Relaxed crystal structures

Eu3Hf3Sb4 (R-3m), relaxed in r2SCAN:
{"group": "R-3m", "cell": {"a": 4.747, "c": 45.392}, "sites": [["Eu", "3a", 0, 0, 0], ["Eu", "6c", 0, 0, 0.4102], ["Hf", "3b", 0, 0, 0.5], ["Hf", "6c", 0, 0, 0.1442], ["Sb", "6c", 0, 0, 0.2106], ["Sb", "6c", 0, 0, 0.2936]]}

Eu3Hf3Sb4 (P-31m), relaxed in r2SCAN:
{"group": "P-31m", "cell": {"a": 8.72, "c": 35.258}, "sites": [["Hf", "2c", "1/3", "2/3", 0], ["Hf", "6k", 0.2702, 0, 0.0395], ["Sb", "6k", 0.6101, 0, 0.04], ["Hf", "4h", "1/3", "2/3", 0.0832], ["Sb", "2e", 0, 0, 0.0849], ["Hf", "6k", 0.7031, 0, 0.1195], ["Sb", "6k", 0.3679, 0, 0.1263], ["Hf", "4h", "1/3", "2/3", 0.1643], ["Hf", "2e", 0, 0, 0.1681], ["Sb", "6k", 0.6761, 0, 0.2015], ["Eu", "6k", 0.3432, 0, 0.2306], ["Eu", "6k", 0.6699, 0, 0.2973], ["Sb", "6k", 0.3356, 0, 0.33], ["Eu", "2e", 0, 0, 0.3822], ["Eu", "4h", "1/3", "2/3", 0.382], ["Sb", "6k", 0.6669, 0, 0.434], ["Eu", "6k", 0.3335, 0, 0.4671]]}

Eu3Hf3Sb4 (P-31m), relaxed in r2SCAN:
{"group": "P-31m", "cell": {"a": 8.352, "c": 29.406}, "sites": [["Hf", "2c", "1/3", "2/3", 0], ["Hf", "6k", 0.2623, 0, 0.0531], ["Sb", "6k", 0.6153, 0, 0.0463], ["Hf", "4h", "1/3", "2/3", 0.0987], ["Hf", "6k", 0.7815, 0, 0.1343], ["Sb", "6k", 0.4031, 0, 0.1509], ["Eu", "4h", "1/3", "2/3", 0.2259], ["Eu", "2e", 0, 0, 0.235], ["Sb", "6k", 0.6617, 0, 0.2844], ["Eu", "4h", "1/3", "2/3", 0.35], ["Eu", "2e", 0, 0, 0.352], ["Sb", "6k", 0.3338, 0, 0.4165], ["Eu", "6k", 0.6668, 0, 0.461]]}

Eu3Hf3Sb4 (C2/m), relaxed in r2SCAN:
{"group": "C2/m", "cell": {"a": 8.41, "b": 14.566, "c": 28.712, "beta": 95.61}, "sites": [["Hf", "4g", 0, 0.3334, 0], ["Hf", "4i", 0.2812, 0, 0.054], ["Hf", "8j", 0.8865, 0.1315, 0.0541], ["Sb", "4i", 0.6319, 0, 0.0475], ["Sb", "8j", 0.7079, 0.308, 0.0476], ["Hf", "8j", 0.0338, 0.3332, 0.1013], ["Hf", "4i", 0.8279, 0, 0.1381], ["Hf", "8j", 0.1553, 0.1091, 0.1382], ["Sb", "4i", 0.4535, 0, 0.154], ["Sb", "8j", 0.8504, 0.2009, 0.1541], ["Eu", "8j", 0.0766, 0.3334, 0.23], ["Eu", "4i", 0.0801, 0, 0.2417], ["Sb", "4i", 0.7556, 0, 0.2845], ["Sb", "8j", 0.7642, 0.3305, 0.2844], ["Eu", "4i", 0.45, 0, 0.3473], ["Eu", "8j", 0.4484, 0.3327, 0.3473], ["Sb", "4i", 0.138, 0, 0.4143], ["Sb", "8j", 0.1384, 0.3334, 0.4153], ["Eu", "4i", 0.8208, 0, 0.4596], ["Eu", "8j", 0.8193, 0.3338, 0.4596]]}

Eu3Hf3Sb4 (Pmma), relaxed in r2SCAN:
{"group": "Pmma", "cell": {"a": 17.078, "b": 4.487, "c": 8.311}, "sites": [["Sb", "2a", 0, 0, 0], ["Sb", "2e", 0.25, 0, -0.084], ["Hf", "2f", 0.25, 0.5, 0.1616], ["Hf", "4i", 0.1329, 0, 0.1909], ["Sb", "4j", 0.1185, 0.5, 0.4069], ["Eu", "2e", 0.25, 0, 0.527], ["Eu", "4j", 0.0986, 0.5, 0.8101]]}

Eu3Hf3Sb4 (P-6m2), relaxed in r2SCAN:
{"group": "P-6m2", "cell": {"a": 13.168, "c": 4.062}, "sites": [["Eu", "3j", 0.219, 0.781, 0], ["Eu", "3j", 0.5585, 0.4415, 0], ["Hf", "3j", 0.8719, 0.1281, 0], ["Hf", "3k", 0.0847, 0.9153, 0.5], ["Sb", "1a", 0, 0, 0], ["Sb", "1d", "1/3", "2/3", 0.5], ["Sb", "6m", 0.3372, 0.0172, 0.5]]}

Eu3Hf3Sb4 (C2/m), relaxed in r2SCAN:
{"group": "C2/m", "cell": {"a": 19.719, "b": 4.836, "c": 14.804, "beta": 122.16}, "sites": [["Eu", "2a", 0, 0, 0], ["Eu", "2d", 0, 0.5, 0.5], ["Eu", "4i", 0.0488, 0, 0.2811], ["Eu", "4i", 0.2282, 0, 0.6081], ["Hf", "4i", 0.1787, 0, 0.9632], ["Hf", "4i", 0.2955, 0, 0.8928], ["Hf", "4i", 0.3357, 0, 0.1769], ["Sb", "4i", 0.1105, 0, 0.7036], ["Sb", "4i", 0.1859, 0, 0.1957], ["Sb", "4i", 0.3656, 0, 0.5548], ["Sb", "4i", 0.4457, 0, 0.1001]]}
